Relaxed surfaces of SnZn6O8 (Fm-3m)

Miller indices refer to the conventional cell with roughly a = 8.6 Å. A slab's termination, or an adsorbate's site, needn't be the most stable one. Unless it was free, the lattice is the bulk crystal's, which may come from another functional.

A (100) slab (24 O, 3 Sn and 18 Zn atoms), relaxed in r2SCAN with the first 15 atoms held:
45
Lattice="6.0894 0 0 0 6.0894 0 0 0 25.1493" pbc="T T F"
Zn 3.045 0 11.446
O 1.596 1.596 11.446
O 4.493 1.596 11.446
Zn 0 3.045 11.446
Sn 3.045 3.045 11.446
O 1.596 4.493 11.446
O 4.493 4.493 11.446
O 3.045 3.045 13.494
O 3.045 0 13.599
Zn 1.522 1.522 13.599
Zn 4.567 1.522 13.599
O 0 3.045 13.599
Zn 1.522 4.567 13.599
Zn 4.567 4.567 13.599
O 0 0 13.703
O 1.346 0.857 6.515
O 1.092 4.086 6.822
Zn 0.2 2.465 6.856
Sn 5.953 5.664 6.925
Zn 3.008 0.117 6.988
O 4.766 1.299 6.977
O 4.222 4.723 7.025
Zn 1.389 3.986 8.891
Zn 4.354 1.733 8.972
O 0.083 5.524 8.972
O 3.026 0.242 9.218
O 0.077 2.518 9.238
Zn 4.348 4.774 9.256
O 3.109 3.234 9.362
Zn 1.147 0.905 9.656
O 4.576 1.393 15.722
O 4.711 4.625 15.713
O 1.486 4.655 15.737
Zn 3.072 6.012 15.718
Sn 0.027 0.015 15.779
O 1.377 1.515 15.772
Zn 6.036 3.042 15.754
Zn 3.846 1.837 17.642
O 3.322 5.964 17.84
O 5.486 2.933 17.89
Zn 1.827 4.632 17.852
O 0.293 5.96 17.903
Zn 4.743 4.688 17.964
Zn 0.958 1.718 18.098
O 2.399 2.895 18.371

A (111) slab (48 O, 6 Sn and 36 Zn atoms), relaxed in r2SCAN with the first 36 atoms held:
90
Lattice="6.0894 0 0 0 10.5471 0 0 0 29.1959" pbc="T T F"
Zn 3.045 0 12.112
Zn 1.522 2.637 12.112
Zn 4.567 2.637 12.112
Zn 0 5.274 12.112
Zn 1.522 7.91 12.112
Zn 4.567 7.91 12.112
O 1.596 0.922 13.415
O 4.493 0.922 13.415
O 3.045 3.43 13.415
O 0 3.516 13.355
O 1.448 6.195 13.415
O 4.641 6.195 13.415
O 0 8.704 13.415
O 3.045 8.789 13.355
Zn 0 1.758 14.598
Sn 3.045 1.758 14.598
Zn 1.522 4.395 14.598
Zn 4.567 4.395 14.598
Sn 0 7.031 14.598
Zn 3.045 7.031 14.598
Zn 1.522 9.668 14.598
Zn 4.567 9.668 14.598
O 0 0 15.841
O 3.045 0.085 15.78
O 1.596 2.594 15.78
O 4.493 2.594 15.78
O 3.045 5.274 15.841
O 0 5.359 15.78
O 1.448 7.868 15.78
O 4.641 7.868 15.78
Zn 1.522 0.879 17.084
Zn 4.567 0.879 17.084
Zn 3.045 3.516 17.084
Zn 1.522 6.152 17.084
Zn 4.567 6.152 17.084
Zn 0 8.789 17.084
O 5.648 0.258 6.171
Zn 0.125 1.599 7.192
Zn 4.515 9.866 7.204
Zn 3.09 3.301 8.238
O 6.083 5.124 8.175
Zn 4.613 6.275 8.18
O 4.445 8.135 8.152
O 1.383 2.484 8.315
O 4.772 2.497 8.367
O 3.053 5.205 8.442
Zn 1.476 6.265 8.354
O 3.181 0.034 8.49
O 1.373 8.103 8.461
Sn 0.001 3.608 9.523
Sn 2.991 8.775 9.484
Zn 4.535 0.919 9.804
Zn 1.674 0.953 9.75
Zn 0.004 8.576 9.815
O 4.556 9.582 10.629
O 0.049 1.847 10.655
Zn 3.065 5.286 10.658
O 1.635 9.711 10.715
O 1.414 4.282 10.848
O 3.052 7.211 10.841
O 4.704 4.283 10.878
O 3.085 1.686 10.998
O 0.002 7.083 11.074
O 0.002 6.98 18.122
O 3.085 1.83 18.198
O 1.414 9.781 18.348
O 4.704 9.78 18.318
O 3.052 6.852 18.355
O 0.049 1.669 18.541
O 1.635 4.352 18.481
Zn 3.065 8.777 18.538
O 4.556 4.481 18.567
Zn 1.674 2.563 19.446
Zn 4.535 2.597 19.392
Zn 0.004 5.487 19.381
Sn 2.991 5.287 19.712
Sn 0.001 10.455 19.673
O 3.181 3.482 20.706
O 1.373 5.96 20.735
O 4.772 1.019 20.828
Zn 1.476 7.798 20.842
O 3.053 8.858 20.754
O 1.383 1.032 20.881
Zn 3.09 0.215 20.958
O 4.445 5.928 21.044
Zn 4.613 7.788 21.015
O 6.083 8.939 21.021
Zn 0.125 1.917 22.004
Zn 4.515 4.197 21.992
O 5.648 3.258 23.025

A (110) slab (32 O, 4 Sn and 24 Zn atoms), relaxed in r2SCAN:
60
Lattice="6.0894 0 0 0 8.6117 0 0 0 26.4588" pbc="T T F"
O 1.524 0 7.05
O 4.355 0 7.05
Zn 2.939 1.252 7.404
Zn 2.939 7.359 7.404
Sn 5.984 0 8.273
O 5.981 1.931 8.725
O 5.981 6.681 8.725
O 2.938 2.476 8.758
Zn 2.946 4.306 8.784
O 2.938 6.135 8.758
Zn 1.335 2.146 10.036
Zn 4.537 2.141 10.036
Zn 1.335 6.466 10.036
Zn 4.537 6.471 10.036
O 1.388 0 10.219
O 4.5 0 10.219
O 1.495 4.306 10.364
O 4.415 4.306 10.352
Zn 2.943 0 11.432
Zn 5.992 0 11.569
Zn 6 4.306 11.648
O 2.97 2.197 11.738
O 2.97 6.415 11.738
O 6.011 2.2 11.761
Sn 2.962 4.306 11.768
O 6.011 6.412 11.761
O 1.395 0 13.218
O 4.549 0 13.212
Zn 1.441 2.153 13.228
Zn 4.485 2.153 13.23
O 1.504 4.306 13.247
O 4.44 4.306 13.241
Zn 1.441 6.458 13.228
Zn 4.485 6.459 13.23
Sn 6.007 0 14.69
O 2.966 2.106 14.698
O 6.014 2.109 14.721
O 2.966 6.505 14.698
O 6.014 6.503 14.721
Zn 2.955 0 14.811
Zn 2.947 4.306 14.89
Zn 5.988 4.306 15.027
O 1.371 0 16.107
O 4.54 0 16.095
O 1.456 4.306 16.24
O 4.432 4.306 16.24
Zn 1.492 2.165 16.422
Zn 4.38 2.16 16.423
Zn 1.492 6.447 16.422
Zn 4.38 6.452 16.423
Zn 5.991 0 17.675
O 5.983 1.83 17.701
O 2.937 2.375 17.734
O 2.937 6.237 17.734
O 5.983 6.782 17.701
Sn 2.94 4.306 18.186
Zn 5.984 3.054 19.055
Zn 5.984 5.558 19.055
O 1.311 4.306 19.408
O 4.569 4.306 19.409
